Relaxed structures from a DFT study of the reaction O-H* + MoO2Cl2 → O-MoO2Cl* + HCl (first ligand exchange) on GaN(0001), with OH on three in four of the top Ga atoms and H2O on the rest

They can include metastable forms and reference structures, such as a clean host or a free molecule. Learned potentials proposed many of the starting structures, and made any amorphous part.

A slab (Cl2Ga48H24MoN48O14), relaxed in r2SCAN+rVV10 with the first 57 atoms held:
137
Lattice="11.0056 0 0 -5.5028 9.5311 0 0 0 27.5" pbc="T T F"
H 1.828 0.011 6
H -0.904 1.588 6.001
H 1.827 3.166 6.001
H 7.331 3.188 6
H 4.599 4.765 6.001
H 7.33 6.343 6
H 1.828 6.365 6.001
H -0.904 7.942 6.001
H 1.828 9.52 6.001
N 7.339 0.003 7.021
N 4.586 1.588 6.954
N 10.085 1.588 7.021
N 1.836 3.18 7.021
N 7.339 3.174 7.02
N -0.917 4.766 6.954
N 4.582 4.765 7.021
N -3.667 6.357 7.02
N 1.836 6.351 7.021
N -0.921 7.942 7.021
N 4.586 7.943 6.954
N -3.667 9.528 7.02
Ga 3.708 0.068 7.604
Ga 0.917 1.588 7.64
Ga 6.341 1.589 7.604
Ga 3.708 3.109 7.604
Ga -1.795 3.245 7.604
Ga 0.839 4.766 7.604
Ga 6.42 4.765 7.64
Ga -1.795 6.286 7.604
Ga 3.708 6.422 7.604
Ga 0.917 7.943 7.641
Ga 6.342 7.943 7.604
Ga 3.708 9.463 7.603
N 3.668 0 9.56
N 9.171 0 9.56
N 0.917 1.589 9.56
N 6.42 1.589 9.56
N -1.834 3.177 9.56
N 3.668 3.177 9.56
N 0.917 4.766 9.56
N 6.42 4.766 9.56
N -1.834 6.354 9.56
N 3.668 6.354 9.56
N -4.586 7.943 9.56
N 0.917 7.943 9.56
Ga 1.834 0 10.198
Ga 7.337 0 10.198
Ga -0.917 1.589 10.198
Ga 4.586 1.589 10.198
Ga 1.834 3.177 10.198
Ga 7.337 3.177 10.198
Ga -0.917 4.766 10.198
Ga 4.586 4.766 10.198
Ga -3.669 6.354 10.198
Ga 1.834 6.354 10.198
Ga -0.917 7.943 10.198
Ga 4.586 7.943 10.198
N 1.839 0.005 12.146
N -0.915 1.598 12.134
N 1.834 3.176 12.144
N 7.342 3.174 12.134
N -0.904 4.778 12.146
N 4.58 4.765 12.139
N 7.335 6.347 12.129
N 1.823 6.357 12.144
N -0.916 7.94 12.146
N 4.585 7.942 12.135
N 1.826 9.521 12.142
N 4.587 1.581 12.152
Ga 9.17 0.007 12.754
Ga 0.915 1.593 12.79
Ga 6.426 1.587 12.785
Ga -1.825 3.198 12.783
Ga 3.667 3.17 12.785
Ga 0.928 4.766 12.82
Ga 6.42 4.758 12.767
Ga -1.839 6.357 12.796
Ga 3.652 6.357 12.778
Ga -4.58 7.938 12.762
Ga 0.907 7.934 12.825
Ga -1.827 9.517 12.82
N 9.18 0.011 14.693
N 0.899 1.595 14.737
N 6.443 1.591 14.739
N -1.813 3.224 14.715
N 3.676 3.176 14.738
N 6.415 4.739 14.7
N -1.884 6.358 14.73
N 3.655 6.364 14.718
N 6.419 7.931 14.702
N 0.959 4.755 14.77
N 0.912 7.947 14.771
N -1.829 9.51 14.773
Ga 4.586 7.944 15.247
Ga 10.068 1.62 15.315
Ga 7.371 3.185 15.344
Ga 4.59 4.773 15.279
Ga 7.311 6.334 15.347
Ga -3.689 9.527 15.339
Ga 1.844 9.522 15.327
Ga 4.602 1.59 15.355
Ga 1.846 3.164 15.411
Ga -0.86 4.849 15.429
Ga 1.803 6.359 15.514
Ga -0.912 7.872 15.531
O -0.155 6.426 16.694
O 9.707 1.469 17.197
O 4.781 1.582 17.207
O 2.089 2.766 17.197
O 7.534 3.23 17.208
O -0.858 4.015 17.173
O 4.775 4.986 17.19
O 2.556 6.18 17.216
O 7.031 6.339 17.171
O 4.787 8.085 17.187
O -3.973 9.436 17.19
O 2.219 9.391 17.152
H 8.91 0.841 17.282
H 5.604 5.553 17.348
H 3.929 5.504 17.434
O -1.405 8.609 17.42
H 5.606 8.652 17.395
H 4.399 0.045 17.471
H 1.56 0.823 17.52
H -2.388 8.701 17.528
H 4.045 2.097 17.58
H 6.737 2.893 17.645
H -0.423 6.452 17.619
H 3.977 8.435 17.602
H 7.624 5.789 17.702
H 7.069 0.186 17.784
H 1.598 3.304 17.826
H 1.903 6.26 17.915
Mo -1.526 3.053 18.501
O -0.158 2.737 19.413
Cl 8.023 1.609 19.686
Cl -2.355 4.899 19.653

A slab (Cl2Ga48H24MoN48O14), relaxed in r2SCAN+rVV10 with the first 57 atoms held:
137
Lattice="11.0056 0 0 -5.5028 9.5311 0 0 0 27.5" pbc="T T F"
H 1.828 0.011 6
H -0.904 1.588 6.001
H 1.827 3.166 6.001
H 7.331 3.188 6
H 4.599 4.765 6.001
H 7.33 6.343 6
H 1.828 6.365 6.001
H -0.904 7.942 6.001
H 1.828 9.52 6.001
N 7.339 0.003 7.021
N 4.586 1.588 6.954
N 10.085 1.588 7.021
N 1.836 3.18 7.021
N 7.339 3.174 7.02
N -0.917 4.766 6.954
N 4.582 4.765 7.021
N -3.667 6.357 7.02
N 1.836 6.351 7.021
N -0.921 7.942 7.021
N 4.586 7.943 6.954
N -3.667 9.528 7.02
Ga 3.708 0.068 7.604
Ga 0.917 1.588 7.64
Ga 6.341 1.589 7.604
Ga 3.708 3.109 7.604
Ga -1.795 3.245 7.604
Ga 0.839 4.766 7.604
Ga 6.42 4.765 7.64
Ga -1.795 6.286 7.604
Ga 3.708 6.422 7.604
Ga 0.917 7.943 7.641
Ga 6.342 7.943 7.604
Ga 3.708 9.463 7.603
N 3.668 0 9.56
N 9.171 0 9.56
N 0.917 1.589 9.56
N 6.42 1.589 9.56
N -1.834 3.177 9.56
N 3.668 3.177 9.56
N 0.917 4.766 9.56
N 6.42 4.766 9.56
N -1.834 6.354 9.56
N 3.668 6.354 9.56
N -4.586 7.943 9.56
N 0.917 7.943 9.56
Ga 1.834 0 10.198
Ga 7.337 0 10.198
Ga -0.917 1.589 10.198
Ga 4.586 1.589 10.198
Ga 1.834 3.177 10.198
Ga 7.337 3.177 10.198
Ga -0.917 4.766 10.198
Ga 4.586 4.766 10.198
Ga -3.669 6.354 10.198
Ga 1.834 6.354 10.198
Ga -0.917 7.943 10.198
Ga 4.586 7.943 10.198
N 1.834 0.008 12.147
N -0.915 1.598 12.143
N 1.832 3.171 12.146
N 7.345 3.171 12.142
N -0.905 4.778 12.144
N 4.586 4.767 12.133
N 7.335 6.343 12.126
N 1.825 6.36 12.144
N -0.919 7.939 12.139
N 4.586 7.949 12.125
N 1.821 9.52 12.148
N 4.593 1.583 12.156
Ga 9.167 0.002 12.763
Ga 0.911 1.592 12.803
Ga 6.432 1.587 12.795
Ga -1.82 3.203 12.795
Ga 3.668 3.178 12.771
Ga 0.925 4.766 12.812
Ga 6.424 4.758 12.771
Ga -1.839 6.357 12.805
Ga 3.663 6.366 12.761
Ga 0.895 7.933 12.826
Ga 6.421 7.932 12.758
Ga -1.829 9.512 12.804
N 9.162 0.003 14.694
N -1.803 3.228 14.731
N 3.684 3.187 14.722
N 6.416 4.74 14.708
N -1.881 6.355 14.723
N 3.684 6.375 14.689
N 6.419 7.929 14.685
N -1.829 9.51 14.75
N 0.899 1.589 14.78
N 6.441 1.591 14.778
N 0.971 4.754 14.756
N 0.894 7.928 14.777
Ga 4.585 1.583 15.281
Ga 10.049 1.605 15.33
Ga 4.592 4.788 15.27
Ga 4.598 7.959 15.325
Ga -3.673 9.509 15.287
Ga 1.834 9.5 15.345
Ga 1.852 3.172 15.406
Ga 7.384 3.199 15.357
Ga 7.322 6.342 15.35
Ga 1.86 6.354 15.402
Ga -0.842 4.846 15.481
Ga -0.911 7.844 15.583
O -0.454 6.241 16.807
O -0.567 3.747 17.146
O 9.692 1.366 17.195
O 4.47 1.671 17.212
O 2.342 3.014 17.182
O 7.663 3.299 17.201
O 4.719 5.07 17.191
O 2.271 6.282 17.225
O 7.047 6.312 17.177
O 4.898 8.061 17.151
O -3.89 9.343 17.207
O 2.149 9.28 17.176
H 8.925 0.727 17.311
O -1.319 8.662 17.286
H 3.593 2.197 17.391
H 3.888 5.563 17.448
H 5.543 5.647 17.356
H 0.318 6.101 17.38
H -4.736 8.778 17.365
H 4.35 0.7 17.475
H -3.077 8.872 17.516
H 2.274 7.193 17.555
H 4.158 8.437 17.639
H 7.68 5.757 17.655
H 7.053 0.172 17.804
H 1.647 3.001 17.849
H 6.877 3.194 17.75
H -1.06 8.016 17.954
Mo -1.359 2.945 18.506
O -0.043 2.532 19.454
Cl -2.091 4.854 19.584
Cl 8.044 1.597 19.653

A slab (Cl2Ga48H24MoN48O14), relaxed in r2SCAN+rVV10 with the first 57 atoms held:
137
Lattice="11.0056 0 0 -5.5028 9.5311 0 0 0 27.5" pbc="T T F"
H 1.828 0.011 6
H -0.904 1.588 6.001
H 1.827 3.166 6.001
H 7.331 3.188 6
H 4.599 4.765 6.001
H 7.33 6.343 6
H 1.828 6.365 6.001
H -0.904 7.942 6.001
H 1.828 9.52 6.001
N 7.339 0.003 7.021
N 4.586 1.588 6.954
N 10.085 1.588 7.021
N 1.836 3.18 7.021
N 7.339 3.174 7.02
N -0.917 4.766 6.954
N 4.582 4.765 7.021
N -3.667 6.357 7.02
N 1.836 6.351 7.021
N -0.921 7.942 7.021
N 4.586 7.943 6.954
N -3.667 9.528 7.02
Ga 3.708 0.068 7.604
Ga 0.917 1.588 7.64
Ga 6.341 1.589 7.604
Ga 3.708 3.109 7.604
Ga -1.795 3.245 7.604
Ga 0.839 4.766 7.604
Ga 6.42 4.765 7.64
Ga -1.795 6.286 7.604
Ga 3.708 6.422 7.604
Ga 0.917 7.943 7.641
Ga 6.342 7.943 7.604
Ga 3.708 9.463 7.603
N 3.668 0 9.56
N 9.171 0 9.56
N 0.917 1.589 9.56
N 6.42 1.589 9.56
N -1.834 3.177 9.56
N 3.668 3.177 9.56
N 0.917 4.766 9.56
N 6.42 4.766 9.56
N -1.834 6.354 9.56
N 3.668 6.354 9.56
N -4.586 7.943 9.56
N 0.917 7.943 9.56
Ga 1.834 0 10.198
Ga 7.337 0 10.198
Ga -0.917 1.589 10.198
Ga 4.586 1.589 10.198
Ga 1.834 3.177 10.198
Ga 7.337 3.177 10.198
Ga -0.917 4.766 10.198
Ga 4.586 4.766 10.198
Ga -3.669 6.354 10.198
Ga 1.834 6.354 10.198
Ga -0.917 7.943 10.198
Ga 4.586 7.943 10.198
N 1.835 0.008 12.143
N -0.912 1.597 12.139
N 1.832 3.168 12.142
N 7.342 3.171 12.137
N -0.904 4.78 12.144
N 4.585 4.769 12.134
N 7.339 6.347 12.127
N 1.824 6.359 12.14
N -0.915 7.942 12.145
N 4.585 7.946 12.131
N 4.589 1.581 12.156
N 1.819 9.518 12.15
Ga 9.166 0.005 12.754
Ga 0.915 1.588 12.807
Ga 6.427 1.587 12.792
Ga -1.822 3.2 12.782
Ga 3.666 3.178 12.77
Ga 0.931 4.765 12.807
Ga 6.425 4.762 12.765
Ga -1.836 6.361 12.805
Ga 3.654 6.362 12.77
Ga -4.579 7.938 12.76
Ga 0.901 7.926 12.837
Ga -1.836 9.512 12.815
N 9.165 0.006 14.691
N -1.809 3.223 14.714
N 3.681 3.19 14.718
N 0.975 4.748 14.743
N 6.425 4.746 14.696
N -1.87 6.365 14.736
N 3.663 6.369 14.704
N 6.42 7.933 14.69
N 0.898 1.586 14.773
N 6.438 1.592 14.772
N 0.907 7.919 14.791
N -1.842 9.513 14.761
Ga 4.59 7.946 15.246
Ga 4.581 1.587 15.282
Ga 10.056 1.61 15.317
Ga 7.381 3.201 15.347
Ga 4.599 4.784 15.266
Ga 7.322 6.347 15.348
Ga 1.833 9.501 15.337
Ga 1.851 3.164 15.402
Ga -0.836 4.845 15.425
Ga -3.681 9.515 15.378
Ga 1.827 6.335 15.499
Ga -0.905 7.879 15.578
O -0.196 6.284 16.737
O -0.626 3.832 17.109
O 9.667 1.408 17.189
O 4.469 1.705 17.206
O 2.287 2.996 17.197
O 7.649 3.338 17.196
O 4.776 4.995 17.175
O 2.559 6.187 17.213
O 7.049 6.343 17.177
O 4.814 8.074 17.162
O -4.071 9.423 17.2
O 2.203 9.399 17.165
H 8.843 0.794 17.292
H 5.587 5.582 17.337
O -1.196 8.722 17.274
H 5.671 8.669 17.339
H 4.355 0.719 17.449
H 3.582 2.214 17.372
H 3.903 5.5 17.397
H -0.457 6.096 17.647
H 4.015 8.388 17.617
H -3.377 8.909 17.637
H 6.858 3.195 17.73
H 7.645 5.757 17.664
H 7.018 0.111 17.793
H 1.593 2.663 17.78
H 1.895 5.891 17.841
H -0.853 8.189 17.996
Mo -1.371 2.979 18.465
O -0.032 2.567 19.384
Cl -1.999 4.986 19.519
Cl 8.03 1.742 19.694

A slab (Cl2Ga48H24MoN48O14), relaxed in r2SCAN+rVV10 with the first 57 atoms held:
137
Lattice="11.0056 0 0 -5.5028 9.5311 0 0 0 27.5" pbc="T T F"
H 1.828 0.011 6
H -0.904 1.588 6.001
H 1.827 3.166 6.001
H 7.331 3.188 6
H 4.599 4.765 6.001
H 7.33 6.343 6
H 1.828 6.365 6.001
H -0.904 7.942 6.001
H 1.828 9.52 6.001
N 7.339 0.003 7.021
N 4.586 1.588 6.954
N 10.085 1.588 7.021
N 1.836 3.18 7.021
N 7.339 3.174 7.02
N -0.917 4.766 6.954
N 4.582 4.765 7.021
N -3.667 6.357 7.02
N 1.836 6.351 7.021
N -0.921 7.942 7.021
N 4.586 7.942 6.954
N -3.667 9.528 7.02
Ga 3.708 0.068 7.604
Ga 0.917 1.588 7.64
Ga 6.341 1.589 7.604
Ga 3.708 3.109 7.604
Ga -1.795 3.245 7.604
Ga 0.839 4.766 7.604
Ga 6.42 4.765 7.64
Ga -1.795 6.286 7.604
Ga 3.708 6.422 7.604
Ga 0.917 7.942 7.64
Ga 6.342 7.943 7.604
Ga 3.708 9.463 7.604
N 3.668 0 9.56
N 9.171 0 9.56
N 0.917 1.588 9.56
N 6.42 1.588 9.56
N -1.834 3.177 9.56
N 3.668 3.177 9.56
N 0.917 4.766 9.56
N 6.42 4.766 9.56
N -1.834 6.354 9.56
N 3.668 6.354 9.56
N -4.586 7.943 9.56
N 0.917 7.943 9.56
Ga 1.834 0 10.198
Ga 7.337 0 10.198
Ga -0.917 1.588 10.198
Ga 4.586 1.588 10.198
Ga 1.834 3.177 10.198
Ga 7.337 3.177 10.198
Ga -0.917 4.766 10.198
Ga 4.586 4.766 10.198
Ga -3.668 6.354 10.198
Ga 1.834 6.354 10.198
Ga -0.917 7.943 10.198
Ga 4.586 7.943 10.198
N -0.907 1.597 12.127
N 1.829 3.18 12.143
N 7.333 3.161 12.137
N -0.918 4.771 12.142
N 4.587 4.768 12.134
N 7.337 6.343 12.13
N 1.825 6.359 12.149
N 4.586 7.952 12.127
N -3.654 9.529 12.138
N 4.582 1.586 12.161
N -0.908 7.947 12.153
N 1.823 9.527 12.152
Ga 9.173 0.016 12.763
Ga 0.923 1.577 12.784
Ga 6.414 1.584 12.823
Ga -1.835 3.178 12.78
Ga 3.664 3.183 12.779
Ga 0.91 4.769 12.8
Ga 6.425 4.751 12.775
Ga -1.837 6.359 12.786
Ga 3.668 6.365 12.761
Ga -4.581 7.939 12.762
Ga 0.917 7.942 12.831
Ga -1.83 9.526 12.823
N 9.189 0.028 14.685
N 0.939 1.568 14.713
N 3.655 3.21 14.73
N 9.167 3.176 14.708
N 6.422 4.733 14.705
N -1.848 6.361 14.723
N 3.681 6.38 14.695
N 6.423 7.928 14.686
N 6.407 1.577 14.791
N 0.905 4.768 14.762
N 0.921 7.937 14.806
N -1.827 9.519 14.796
Ga 1.818 3.171 15.318
Ga 4.6 4.786 15.291
Ga 7.32 6.339 15.335
Ga 4.599 7.97 15.272
Ga 7.382 0.005 15.4
Ga -0.899 1.607 15.364
Ga 4.562 1.615 15.404
Ga 7.354 3.168 15.402
Ga -0.945 4.753 15.368
Ga 1.863 6.344 15.407
Ga -0.924 7.921 15.41
Ga -3.681 9.507 15.4
O 2.368 6.136 17.149
O 6.928 6.38 17.137
O -0.59 1.81 17.155
O 4.245 1.951 17.178
O 1.854 2.914 17.225
O 7.635 3.287 17.211
O -1.048 4.995 17.19
O 4.671 5.084 17.188
O 4.643 8.255 17.181
O -3.947 9.378 17.216
O 2.391 9.507 17.159
H -1.155 6.549 17.333
O -1.021 7.556 17.283
H 2.719 2.424 17.433
H 3.797 5.568 17.403
H 5.485 5.665 17.355
H 3.8 8.778 17.396
H 5.471 8.797 17.381
H 1.039 2.399 17.482
H 9.596 2.004 17.629
H -1.695 4.38 17.572
H -3.538 8.572 17.566
H 6.855 3.092 17.741
H 7.543 5.868 17.674
H 7.182 0.015 17.815
H 4.619 1.305 17.798
H 1.73 6.215 17.872
O 5.541 0.039 18.59
O 0.776 6.96 19.275
Mo -0.475 8.087 19.29
Cl -2.604 7.243 19.703
Cl -0.397 8.761 21.468

A slab (ClGa48H23MoN48O14), relaxed in r2SCAN+rVV10 with the first 57 atoms held:
135
Lattice="11.0056 0 0 -5.5028 9.5311 0 0 0 27.5" pbc="T T F"
H 1.828 0.011 6
H -0.904 1.588 6.001
H 1.827 3.166 6.001
H 7.331 3.188 6
H 4.599 4.765 6.001
H 7.33 6.343 6
H 1.828 6.365 6.001
H -0.904 7.942 6.001
H 1.828 9.52 6.001
N 7.339 0.003 7.021
N 4.586 1.588 6.954
N 10.085 1.588 7.021
N 1.836 3.18 7.021
N 7.339 3.174 7.02
N -0.917 4.766 6.954
N 4.582 4.765 7.021
N -3.667 6.357 7.02
N 1.836 6.351 7.021
N -0.921 7.942 7.021
N 4.586 7.943 6.954
N -3.667 9.528 7.02
Ga 3.708 0.068 7.604
Ga 0.917 1.588 7.64
Ga 6.341 1.589 7.604
Ga 3.708 3.109 7.604
Ga -1.795 3.245 7.604
Ga 0.839 4.766 7.604
Ga 6.42 4.765 7.64
Ga -1.795 6.286 7.604
Ga 3.708 6.422 7.604
Ga 0.917 7.943 7.641
Ga 6.342 7.943 7.604
Ga 3.708 9.463 7.603
N 3.668 0 9.56
N 9.171 0 9.56
N 0.917 1.589 9.56
N 6.42 1.589 9.56
N -1.834 3.177 9.56
N 3.668 3.177 9.56
N 0.917 4.766 9.56
N 6.42 4.766 9.56
N -1.834 6.354 9.56
N 3.668 6.354 9.56
N -4.586 7.943 9.56
N 0.917 7.943 9.56
Ga 1.834 0 10.198
Ga 7.337 0 10.198
Ga -0.917 1.589 10.198
Ga 4.586 1.589 10.198
Ga 1.834 3.177 10.198
Ga 7.337 3.177 10.198
Ga -0.917 4.766 10.198
Ga 4.586 4.766 10.198
Ga -3.669 6.354 10.198
Ga 1.834 6.354 10.198
Ga -0.917 7.943 10.198
Ga 4.586 7.943 10.198
N -0.912 1.596 12.132
N 4.584 1.591 12.148
N 1.835 3.178 12.149
N 7.33 3.167 12.141
N -0.911 4.764 12.141
N 4.58 4.772 12.138
N -3.66 6.346 12.133
N -0.903 7.949 12.138
N 4.579 7.947 12.139
N -3.667 9.529 12.128
N 1.829 9.527 12.149
N 1.826 6.352 12.157
Ga 9.171 0.017 12.78
Ga 0.92 1.579 12.782
Ga 6.412 1.578 12.811
Ga -1.837 3.181 12.783
Ga 3.672 3.18 12.791
Ga 0.911 4.761 12.813
Ga 6.415 4.76 12.766
Ga -1.816 6.36 12.777
Ga 3.663 6.362 12.789
Ga -4.584 7.939 12.758
Ga 0.919 7.942 12.826
Ga -1.836 9.528 12.789
N 9.185 0.032 14.717
N 0.931 1.568 14.712
N 3.679 3.201 14.747
N 9.155 3.184 14.719
N 6.408 4.759 14.699
N -1.808 6.364 14.707
N 3.674 6.373 14.746
N 6.421 7.926 14.688
N -1.843 9.524 14.718
N 6.404 1.569 14.773
N 0.903 4.747 14.786
N 0.924 7.935 14.782
Ga 1.839 3.152 15.324
Ga 7.323 3.176 15.343
Ga 4.607 4.786 15.342
Ga -3.652 6.345 15.281
Ga 4.601 7.972 15.291
Ga -0.902 1.618 15.373
Ga 4.56 1.578 15.393
Ga -0.958 4.77 15.396
Ga 1.837 6.344 15.41
Ga -0.93 7.949 15.413
Ga -3.665 9.508 15.37
Ga 1.859 9.523 15.41
O -0.52 1.886 17.146
O -3.567 6.241 17.083
O 7.775 0.06 17.202
O 4.212 1.639 17.202
O 1.954 2.855 17.23
O 7.22 3.427 17.16
O -1.119 4.93 17.241
O 4.407 4.914 17.243
O 2.18 6.207 17.216
O -0.98 8.265 17.215
O 4.738 8.252 17.195
O -3.949 9.349 17.193
H 2.821 2.319 17.397
H 5.637 8.738 17.372
H 1.152 2.32 17.478
H 3.575 5.44 17.475
H 3.959 8.787 17.486
H 4.261 0.742 17.571
H -3.279 8.769 17.584
H 7.234 2.614 17.683
H -0.744 4.151 17.68
H 9.762 1.977 17.783
H 1.427 5.955 17.762
H -1.101 7.497 17.79
H 1.581 9.231 17.771
H 5.099 4.92 17.967
Mo 7.834 5.204 18.556
O 6.254 5.051 19.211
O -2.358 6.328 19.524
Cl 8.869 3.275 19.573

A slab (ClGa48H23MoN48O14), relaxed in r2SCAN+rVV10 with the first 57 atoms held:
135
Lattice="11.0056 0 0 -5.5028 9.5311 0 0 0 27.5" pbc="T T F"
H 1.828 0.011 6
H -0.904 1.588 6.001
H 1.827 3.166 6.001
H 7.331 3.188 6
H 4.599 4.765 6.001
H 7.33 6.343 6
H 1.828 6.365 6.001
H -0.904 7.942 6.001
H 1.828 9.52 6.001
N 7.339 0.003 7.021
N 4.586 1.588 6.954
N 10.085 1.588 7.021
N 1.836 3.18 7.021
N 7.339 3.174 7.02
N -0.917 4.766 6.954
N 4.582 4.765 7.021
N -3.667 6.357 7.02
N 1.836 6.351 7.021
N -0.921 7.942 7.021
N 4.586 7.943 6.954
N -3.667 9.528 7.02
Ga 3.708 0.068 7.604
Ga 0.917 1.588 7.64
Ga 6.341 1.589 7.604
Ga 3.708 3.109 7.604
Ga -1.795 3.245 7.604
Ga 0.839 4.766 7.604
Ga 6.42 4.765 7.64
Ga -1.795 6.286 7.604
Ga 3.708 6.422 7.604
Ga 0.917 7.943 7.641
Ga 6.342 7.943 7.604
Ga 3.708 9.463 7.603
N 3.668 0 9.56
N 9.171 0 9.56
N 0.917 1.589 9.56
N 6.42 1.589 9.56
N -1.834 3.177 9.56
N 3.668 3.177 9.56
N 0.917 4.766 9.56
N 6.42 4.766 9.56
N -1.834 6.354 9.56
N 3.668 6.354 9.56
N -4.586 7.943 9.56
N 0.917 7.943 9.56
Ga 1.834 0 10.198
Ga 7.337 0 10.198
Ga -0.917 1.589 10.198
Ga 4.586 1.589 10.198
Ga 1.834 3.177 10.198
Ga 7.337 3.177 10.198
Ga -0.917 4.766 10.198
Ga 4.586 4.766 10.198
Ga -3.669 6.354 10.198
Ga 1.834 6.354 10.198
Ga -0.917 7.943 10.198
Ga 4.586 7.943 10.198
N 1.837 0 12.13
N 4.584 1.595 12.138
N 10.088 1.586 12.138
N 1.831 3.181 12.148
N 7.335 3.17 12.135
N -0.912 4.76 12.141
N 4.577 4.775 12.135
N -3.661 6.345 12.129
N -0.9 7.945 12.141
N 4.579 7.948 12.139
N 1.825 6.359 12.163
N 1.834 9.522 12.156
Ga 3.677 0 12.775
Ga 9.173 0.004 12.812
Ga 0.913 1.584 12.773
Ga 6.415 1.582 12.796
Ga 3.671 3.181 12.781
Ga 9.171 3.175 12.789
Ga 0.909 4.767 12.811
Ga 6.414 4.759 12.759
Ga -1.819 6.355 12.775
Ga 3.665 6.367 12.797
Ga 0.918 7.947 12.843
Ga 6.418 7.935 12.755
N 3.675 0.003 14.708
N 0.926 1.574 14.71
N 6.4 1.585 14.734
N 3.674 3.199 14.733
N 9.161 3.171 14.726
N 6.404 4.758 14.687
N -1.814 6.354 14.704
N 3.674 6.373 14.748
N -4.575 7.928 14.681
N 9.188 0.008 14.761
N 0.9 4.753 14.784
N 0.914 7.945 14.822
Ga 1.841 3.162 15.312
Ga 7.321 3.177 15.335
Ga 4.604 4.782 15.325
Ga -3.655 6.34 15.282
Ga -3.661 9.513 15.27
Ga 7.349 0.029 15.434
Ga -0.91 1.6 15.401
Ga 4.578 1.591 15.38
Ga -0.96 4.762 15.399
Ga 1.842 6.346 15.41
Ga -0.947 7.945 15.411
Ga 4.612 7.954 15.391
O 7.352 6.15 17.081
O 7.379 0.471 17.2
O 4.212 1.73 17.177
O -0.447 1.901 17.153
O 1.944 2.896 17.22
O 7.216 3.368 17.157
O -1.129 4.93 17.241
O 4.39 4.953 17.225
O 2.168 6.209 17.228
O -1.325 8.177 17.203
O 4.898 8.186 17.199
O -3.692 9.286 17.188
H 2.803 2.362 17.404
H -2.863 8.745 17.404
H -4.546 8.793 17.405
H 1.114 2.383 17.458
H 3.509 5.402 17.463
H 7.252 2.496 17.589
H 4.499 0.963 17.688
H -0.77 4.145 17.683
H 4.848 7.371 17.71
H 9.866 1.885 17.83
H 1.409 5.955 17.765
H -1.245 7.392 17.763
H 2.353 9.384 17.765
H 5.033 4.824 17.985
Mo 7.754 5.113 18.552
O 6.169 4.963 19.209
O -2.445 6.246 19.517
Cl 8.85 3.226 19.572

A slab (ClGa48H23MoN48O14), relaxed in r2SCAN+rVV10 with the first 57 atoms held:
135
Lattice="11.0056 0 0 -5.5028 9.5311 0 0 0 27.5" pbc="T T F"
H 1.828 0.011 6
H -0.904 1.588 6.001
H 1.827 3.166 6.001
H 7.331 3.188 6
H 4.599 4.765 6.001
H 7.33 6.343 6
H 1.828 6.365 6.001
H -0.904 7.942 6.001
H 1.828 9.52 6.001
N 7.339 0.003 7.021
N 4.586 1.588 6.954
N 10.085 1.588 7.021
N 1.836 3.18 7.021
N 7.339 3.174 7.02
N -0.917 4.766 6.954
N 4.582 4.765 7.021
N -3.667 6.357 7.02
N 1.836 6.351 7.021
N -0.921 7.942 7.021
N 4.586 7.943 6.954
N -3.667 9.528 7.02
Ga 3.708 0.068 7.604
Ga 0.917 1.588 7.64
Ga 6.341 1.589 7.604
Ga 3.708 3.109 7.604
Ga -1.795 3.245 7.604
Ga 0.839 4.766 7.604
Ga 6.42 4.765 7.64
Ga -1.795 6.286 7.604
Ga 3.708 6.422 7.604
Ga 0.917 7.943 7.641
Ga 6.342 7.943 7.604
Ga 3.708 9.463 7.603
N 3.668 0 9.56
N 9.171 0 9.56
N 0.917 1.589 9.56
N 6.42 1.589 9.56
N -1.834 3.177 9.56
N 3.668 3.177 9.56
N 0.917 4.766 9.56
N 6.42 4.766 9.56
N -1.834 6.354 9.56
N 3.668 6.354 9.56
N -4.586 7.943 9.56
N 0.917 7.943 9.56
Ga 1.834 0 10.198
Ga 7.337 0 10.198
Ga -0.917 1.589 10.198
Ga 4.586 1.589 10.198
Ga 1.834 3.177 10.198
Ga 7.337 3.177 10.198
Ga -0.917 4.766 10.198
Ga 4.586 4.766 10.198
Ga -3.669 6.354 10.198
Ga 1.834 6.354 10.198
Ga -0.917 7.943 10.198
Ga 4.586 7.943 10.198
N -0.914 1.596 12.136
N 4.585 1.592 12.147
N 7.333 3.167 12.144
N -0.909 4.764 12.145
N 4.58 4.77 12.136
N -3.662 6.345 12.131
N -0.905 7.948 12.135
N 4.578 7.951 12.138
N -3.667 9.53 12.127
N 1.829 9.527 12.149
N 1.833 3.179 12.152
N 1.828 6.35 12.155
Ga 9.169 0.017 12.787
Ga 0.919 1.578 12.782
Ga 6.412 1.578 12.81
Ga -1.833 3.183 12.791
Ga 3.672 3.179 12.791
Ga 0.913 4.763 12.821
Ga 6.414 4.76 12.765
Ga -1.818 6.36 12.776
Ga 3.666 6.362 12.784
Ga -4.585 7.939 12.754
Ga 0.917 7.939 12.817
Ga -1.834 9.529 12.785
N 9.179 0.032 14.732
N 0.929 1.566 14.712
N 3.678 3.2 14.747
N 9.162 3.191 14.732
N 6.405 4.758 14.696
N -1.815 6.364 14.704
N 3.68 6.374 14.735
N 6.42 7.928 14.682
N -1.84 9.526 14.713
N 6.404 1.57 14.773
N 0.912 4.753 14.804
N 0.917 7.932 14.765
Ga 1.84 3.148 15.326
Ga 7.323 3.178 15.339
Ga 4.605 4.787 15.341
Ga -3.656 6.346 15.281
Ga 4.603 7.971 15.296
Ga -0.902 1.622 15.385
Ga 4.558 1.579 15.396
Ga -0.951 4.782 15.412
Ga 1.841 6.36 15.413
Ga -0.932 7.947 15.405
Ga -3.661 9.506 15.358
Ga 1.847 9.518 15.4
O 7.383 6.25 17.084
O 4.215 1.628 17.204
O -0.513 1.825 17.163
O 1.923 2.848 17.228
O 7.188 3.429 17.152
O 4.361 4.911 17.238
O -1.189 5.013 17.238
O 2.123 6.216 17.231
O -0.996 8.262 17.208
O 4.812 8.252 17.196
O -3.918 9.321 17.188
O 2.181 9.434 17.209
H 5.756 8.714 17.346
H 2.777 2.316 17.414
H 1.104 2.32 17.459
H 3.541 5.464 17.461
H 4.094 8.823 17.538
H 4.245 0.725 17.562
H -3.232 8.746 17.563
H 7.223 2.631 17.693
H 2.083 7.078 17.663
H 1.381 9.375 17.746
H -1.202 2.13 17.775
H -0.565 4.52 17.786
H -1.034 7.468 17.759
H 5.048 4.903 17.968
Mo 7.786 5.208 18.553
O 6.202 5.027 19.193
Cl 8.852 3.28 19.546
O -2.434 6.324 19.55
